Relaxed structures from a DFT study of Re at the Σ11 (113)[1-10] symmetric tilt grain boundary in bcc Mo

They can include metastable forms and reference structures, such as a clean host or a free molecule. Learned potentials proposed many of the starting structures, and made any amorphous part.

A slab (Mo167Re), relaxed in r2SCAN with the first 24 atoms held:
168
Lattice="6.6838 7.3892 0 -6.6838 7.3892 0 0 0 38.97" pbc="T T F"
Mo -5.569 8.437 18.043
Mo -1.113 8.437 18.043
Mo 3.343 8.437 18.043
Mo 1.115 3.625 18.766
Mo -1.113 11.015 18.766
Mo 3.343 11.015 18.766
Mo -3.341 6.361 18.899
Mo 1.115 6.361 18.899
Mo 5.571 6.361 18.899
Mo -1.113 4.411 20.211
Mo 3.343 4.411 20.211
Mo -5.569 7.198 20.186
Mo -1.113 7.197 20.186
Mo 3.343 7.198 20.186
Mo 1.115 11.8 20.211
Mo -1.113 1.77 20.384
Mo -3.341 9.159 20.384
Mo 1.115 9.159 20.384
Mo -3.341 6.44 21.475
Mo 1.115 6.44 21.475
Mo 5.571 6.44 21.475
Mo -3.341 3.725 21.682
Mo 1.115 3.724 21.682
Mo -1.113 11.114 21.682
Mo 1.11 7.724 6.51
Mo 5.572 7.724 6.51
Re -3.343 7.747 6.589
Mo -1.119 2.908 6.939
Mo -3.344 10.307 6.932
Mo 1.116 10.297 6.939
Mo -1.137 5.611 7.356
Mo 3.342 5.598 7.358
Mo 1.136 13.001 7.356
Mo -5.579 8.325 7.685
Mo -1.105 8.325 7.685
Mo 3.342 8.324 7.702
Mo 1.111 3.629 8.155
Mo -1.11 11.019 8.155
Mo 3.342 11.012 8.168
Mo -3.342 6.338 8.62
Mo 1.11 6.351 8.602
Mo 5.575 6.351 8.602
Mo -1.115 1.691 9.156
Mo -3.34 9.091 9.159
Mo 1.118 9.08 9.156
Mo -1.111 4.37 9.61
Mo 3.343 4.374 9.602
Mo 1.114 11.76 9.61
Mo -5.57 7.044 10.103
Mo -1.112 7.044 10.103
Mo 3.343 7.045 10.102
Mo 1.116 2.326 10.548
Mo -1.114 9.715 10.548
Mo 3.343 9.71 10.556
Mo -3.341 4.996 11.037
Mo 1.114 5 11.034
Mo -1.113 12.389 11.034
Mo -3.342 7.68 11.514
Mo 1.113 7.679 11.514
Mo 5.571 7.679 11.515
Mo -1.114 2.985 12.009
Mo -3.341 10.376 12.005
Mo 1.116 10.374 12.009
Mo -1.114 5.665 12.467
Mo 3.342 5.664 12.463
Mo 1.114 13.054 12.467
Mo -5.568 8.36 12.945
Mo -1.113 8.361 12.944
Mo 3.343 8.359 12.946
Mo 1.115 3.65 13.399
Mo -1.114 11.039 13.399
Mo 3.342 11.038 13.401
Mo -3.341 6.343 13.881
Mo 1.115 6.343 13.881
Mo 5.571 6.343 13.88
Mo -1.113 1.651 14.369
Mo -3.341 9.041 14.368
Mo 1.114 9.04 14.369
Mo -1.113 4.321 14.842
Mo 3.343 4.321 14.841
Mo 1.114 11.711 14.842
Mo -5.569 6.999 15.293
Mo -1.113 6.999 15.293
Mo 3.343 6.998 15.293
Mo 1.116 2.323 15.811
Mo -1.113 9.713 15.812
Mo 3.343 9.713 15.812
Mo -3.342 4.943 16.243
Mo 1.114 4.942 16.243
Mo -1.114 12.332 16.243
Mo -3.341 7.697 16.695
Mo 1.114 7.697 16.695
Mo 5.571 7.697 16.695
Mo -1.114 2.978 17.334
Mo -3.342 10.368 17.333
Mo 1.114 10.368 17.334
Mo -1.113 5.626 17.643
Mo 3.343 5.627 17.643
Mo 1.115 13.016 17.643
Mo -5.568 8.526 22.312
Mo -1.112 8.527 22.312
Mo 3.344 8.527 22.312
Mo -1.113 5.727 22.774
Mo 3.342 5.727 22.774
Mo 1.114 13.116 22.774
Mo -1.113 3.087 23.093
Mo -3.341 10.476 23.093
Mo 1.115 10.476 23.093
Mo -3.341 7.812 23.676
Mo 1.115 7.812 23.676
Mo 5.571 7.811 23.676
Mo -3.341 5.068 24.159
Mo 1.115 5.068 24.159
Mo -1.113 12.458 24.159
Mo 1.116 2.426 24.593
Mo -1.112 9.816 24.593
Mo 3.344 9.816 24.593
Mo -5.568 7.112 25.1
Mo -1.112 7.112 25.1
Mo 3.344 7.112 25.1
Mo -1.113 4.419 25.574
Mo 3.342 4.419 25.574
Mo 1.114 11.809 25.574
Mo -1.112 1.757 26.014
Mo -3.34 9.146 26.014
Mo 1.116 9.146 26.014
Mo -3.34 6.449 26.492
Mo 1.116 6.449 26.492
Mo 5.571 6.449 26.492
Mo -3.34 3.765 26.972
Mo 1.116 3.765 26.972
Mo -1.112 11.154 26.972
Mo -5.568 8.458 27.459
Mo -1.112 8.458 27.459
Mo 3.344 8.458 27.459
Mo -1.112 5.779 27.945
Mo 3.344 5.779 27.945
Mo 1.116 13.168 27.945
Mo -1.112 3.104 28.414
Mo -3.34 10.493 28.414
Mo 1.116 10.493 28.414
Mo -3.339 7.827 28.868
Mo 1.117 7.827 28.868
Mo 5.572 7.827 28.868
Mo -3.34 5.154 29.364
Mo 1.116 5.154 29.364
Mo -1.112 12.544 29.364
Mo 1.116 2.472 29.816
Mo -1.112 9.861 29.816
Mo 3.344 9.861 29.816
Mo -5.569 7.13 30.364
Mo -1.113 7.13 30.364
Mo 3.343 7.13 30.364
Mo -1.113 4.403 30.817
Mo 3.343 4.402 30.817
Mo 1.115 11.792 30.817
Mo -1.113 1.717 31.269
Mo -3.341 9.107 31.269
Mo 1.115 9.107 31.269
Mo -3.341 6.386 31.605
Mo 1.115 6.386 31.605
Mo 5.571 6.386 31.605
Mo 1.114 3.685 32.036
Mo -1.114 11.074 32.036
Mo 3.342 11.074 32.036
Mo -5.57 8.511 32.459
Mo -1.114 8.511 32.459
Mo 3.342 8.511 32.459

A slab (Mo167Re), relaxed in r2SCAN with the first 24 atoms held:
168
Lattice="6.6838 7.3892 0 -6.6838 7.3892 0 0 0 38.97" pbc="T T F"
Mo -5.569 8.437 18.043
Mo -1.113 8.437 18.043
Mo 3.343 8.437 18.043
Mo 1.115 3.625 18.766
Mo -1.113 11.015 18.766
Mo 3.343 11.015 18.766
Mo -3.341 6.361 18.899
Mo 1.115 6.361 18.899
Mo 5.571 6.361 18.899
Mo -1.113 4.411 20.211
Mo 3.343 4.411 20.211
Mo -5.569 7.198 20.186
Mo -1.113 7.197 20.186
Mo 3.343 7.198 20.186
Mo 1.115 11.8 20.211
Mo -1.113 1.77 20.384
Mo -3.341 9.159 20.384
Mo 1.115 9.159 20.384
Mo -3.341 6.44 21.475
Mo 1.115 6.44 21.475
Mo 5.571 6.44 21.475
Mo -3.341 3.725 21.682
Mo 1.115 3.724 21.682
Mo -1.113 11.114 21.682
Mo -3.339 7.729 6.514
Mo 1.117 7.729 6.514
Mo 5.573 7.73 6.514
Mo -1.111 2.902 6.933
Mo -3.339 10.292 6.933
Mo 1.117 10.292 6.934
Mo -1.11 5.601 7.367
Mo 3.346 5.601 7.367
Mo 1.118 12.991 7.367
Mo -5.566 8.328 7.7
Mo -1.11 8.328 7.7
Mo 3.346 8.328 7.7
Mo 1.119 3.622 8.157
Mo -1.109 11.011 8.157
Mo 3.346 11.011 8.157
Mo -3.338 6.352 8.605
Mo 1.118 6.352 8.605
Mo 5.574 6.352 8.605
Mo -1.109 1.693 9.158
Mo -3.336 9.082 9.158
Mo 1.12 9.082 9.158
Mo -1.108 4.374 9.605
Mo 3.348 4.374 9.605
Mo 1.12 11.763 9.606
Mo -5.565 7.045 10.103
Mo -1.109 7.045 10.103
Mo 3.347 7.045 10.103
Mo 1.119 2.326 10.553
Mo -1.109 9.715 10.553
Mo 3.347 9.715 10.553
Mo -3.338 5.001 11.036
Mo 1.118 5 11.036
Mo -1.11 12.39 11.036
Mo -3.338 7.681 11.516
Mo 1.118 7.681 11.516
Mo 5.573 7.681 11.516
Mo -1.11 2.986 12.008
Mo -3.338 10.375 12.008
Mo 1.118 10.375 12.008
Mo -1.111 5.665 12.465
Mo 3.345 5.665 12.465
Mo 1.117 13.054 12.465
Mo -5.566 8.361 12.945
Mo -1.11 8.361 12.945
Mo 3.346 8.361 12.945
Mo 1.117 3.651 13.401
Mo -1.111 11.04 13.401
Mo 3.345 11.04 13.401
Mo -3.338 6.344 13.88
Mo 1.118 6.344 13.88
Mo 5.574 6.344 13.88
Mo -1.111 1.652 14.369
Mo -3.339 9.041 14.369
Mo 1.117 9.041 14.369
Mo -1.111 4.322 14.842
Mo 3.345 4.322 14.842
Mo 1.117 11.712 14.842
Mo -5.567 7 15.294
Mo -1.111 7 15.294
Mo 3.345 7 15.294
Mo 1.117 2.324 15.812
Mo -1.111 9.713 15.812
Mo 3.345 9.713 15.812
Mo -3.34 4.943 16.244
Mo 1.116 4.943 16.244
Mo -1.112 12.333 16.244
Mo -3.34 7.697 16.695
Mo 1.116 7.697 16.695
Mo 5.572 7.697 16.695
Mo -1.113 2.979 17.334
Mo -3.341 10.368 17.334
Mo 1.115 10.368 17.334
Mo -1.112 5.627 17.643
Mo 3.343 5.627 17.643
Mo 1.116 13.016 17.643
Mo -5.568 8.527 22.312
Mo -1.112 8.527 22.312
Mo 3.344 8.527 22.311
Mo -1.113 5.727 22.773
Mo 3.342 5.727 22.774
Mo 1.114 13.116 22.773
Mo -1.113 3.088 23.093
Mo -3.341 10.477 23.093
Mo 1.115 10.477 23.093
Mo -3.34 7.812 23.675
Mo 1.115 7.812 23.675
Mo 5.571 7.812 23.675
Mo -3.34 5.07 24.159
Mo 1.116 5.07 24.159
Mo -1.112 12.459 24.159
Mo 1.116 2.427 24.592
Mo -1.112 9.816 24.592
Mo 3.344 9.816 24.592
Mo -5.568 7.113 25.099
Mo -1.112 7.114 25.099
Mo 3.344 7.114 25.099
Mo -1.113 4.419 25.573
Mo 3.343 4.42 25.576
Mo 1.114 11.809 25.573
Mo -1.112 1.759 26.014
Mo -3.34 9.148 26.015
Mo 1.117 9.148 26.014
Mo -3.34 6.447 26.487
Mo 1.116 6.451 26.492
Mo 5.572 6.451 26.492
Mo -3.34 3.766 26.971
Mo 1.114 3.768 26.972
Mo -1.11 11.157 26.972
Mo -5.566 8.459 27.458
Mo -1.113 8.459 27.458
Mo 3.344 8.46 27.459
Mo -1.112 5.783 27.946
Mo 3.344 5.783 27.944
Mo 1.117 13.173 27.946
Mo -1.114 3.108 28.413
Mo -3.34 10.496 28.415
Mo 1.119 10.497 28.413
Mo -3.339 7.834 28.867
Mo 1.118 7.833 28.869
Mo 5.572 7.833 28.869
Mo -3.339 5.155 29.364
Mo 1.114 5.16 29.363
Mo -1.109 12.549 29.363
Mo 1.11 2.478 29.812
Mo -1.104 9.867 29.812
Mo 3.345 9.865 29.82
Mo -5.567 7.134 30.362
Mo -1.114 7.134 30.363
Mo 3.344 7.137 30.36
Mo -1.111 4.409 30.823
Mo 3.344 4.398 30.807
Mo 1.114 11.798 30.823
Re -3.34 9.1 31.25
Mo -1.114 1.718 31.27
Mo 1.117 9.108 31.27
Mo -3.339 6.382 31.604
Mo 1.115 6.39 31.603
Mo 5.575 6.39 31.603
Mo -3.341 3.692 32.043
Mo 1.137 3.677 32.029
Mo -1.135 11.066 32.029
Mo -5.506 8.518 32.454
Mo -1.177 8.519 32.455
Mo 3.343 8.515 32.456
